Relaxed surfaces of Ba4HfIr2O12 (R-3m)

Miller indices refer to the conventional cell with roughly a = 5.8 Å, c = 27.3 Å. A slab's termination, or an adsorbate's site, needn't be the most stable one. Unless it was free, the lattice is the bulk crystal's, which may come from another functional.

A (0001) slab (16 Ba, 4 Hf, 8 Ir and 48 O atoms), relaxed in r2SCAN:
76
Lattice="5.7709 0 0 0 9.9852 0 0 0 32.5442" pbc="T T F"
Ba 0 0.014 8.059
Ba 2.885 5.006 8.059
O 1.36 2.559 8.217
O 4.411 2.559 8.217
O 0 4.913 8.215
O 1.525 7.552 8.217
O 4.246 7.552 8.217
O 2.885 9.906 8.215
Ir 0 3.344 9.191
Ir 2.885 8.336 9.191
Ba 2.885 1.68 10.317
Ba 0 6.673 10.317
O 0 1.694 10.41
O 1.429 4.169 10.413
O 4.342 4.169 10.413
O 2.885 6.687 10.41
O 1.457 9.162 10.413
O 4.314 9.162 10.413
Hf 0 0.017 11.633
Hf 2.885 5.009 11.633
O 1.476 0.868 12.803
O 4.295 0.868 12.803
O 2.885 3.31 12.807
O 1.409 5.861 12.803
O 4.362 5.861 12.803
O 0 8.303 12.807
Ba 0 3.345 12.858
Ba 2.885 8.338 12.858
Ir 2.885 1.683 14.016
Ir 0 6.675 14.016
O 2.885 0.098 14.992
O 1.512 2.474 14.99
O 4.259 2.474 14.99
O 0 5.09 14.992
O 1.374 7.466 14.99
O 4.397 7.466 14.99
Ba 0 0.019 15.339
Ba 2.885 5.012 15.339
Ba 0 3.348 17.205
Ba 2.885 8.341 17.205
O 1.512 0.894 17.554
O 4.259 0.894 17.554
O 2.885 3.27 17.552
O 1.374 5.886 17.554
O 4.397 5.886 17.554
O 0 8.262 17.552
Ir 2.885 1.685 18.528
Ir 0 6.677 18.528
Ba 0 0.022 19.686
O 2.885 0.057 19.737
O 1.476 2.499 19.741
O 4.295 2.499 19.741
O 0 5.05 19.737
Ba 2.885 5.015 19.686
O 1.409 7.492 19.741
O 4.362 7.492 19.741
Hf 0 3.351 20.912
Hf 2.885 8.343 20.912
O 0 1.673 22.134
O 1.457 4.191 22.131
O 4.314 4.191 22.131
O 2.885 6.666 22.134
O 1.429 9.184 22.131
O 4.342 9.184 22.131
Ba 2.885 1.687 22.227
Ba 0 6.679 22.227
Ir 0 0.024 23.353
Ir 2.885 5.016 23.353
O 1.36 0.808 24.327
O 4.411 0.808 24.327
O 2.885 3.447 24.329
O 1.525 5.801 24.327
O 4.246 5.801 24.327
O 0 8.44 24.329
Ba 0 3.354 24.485
Ba 2.885 8.346 24.485
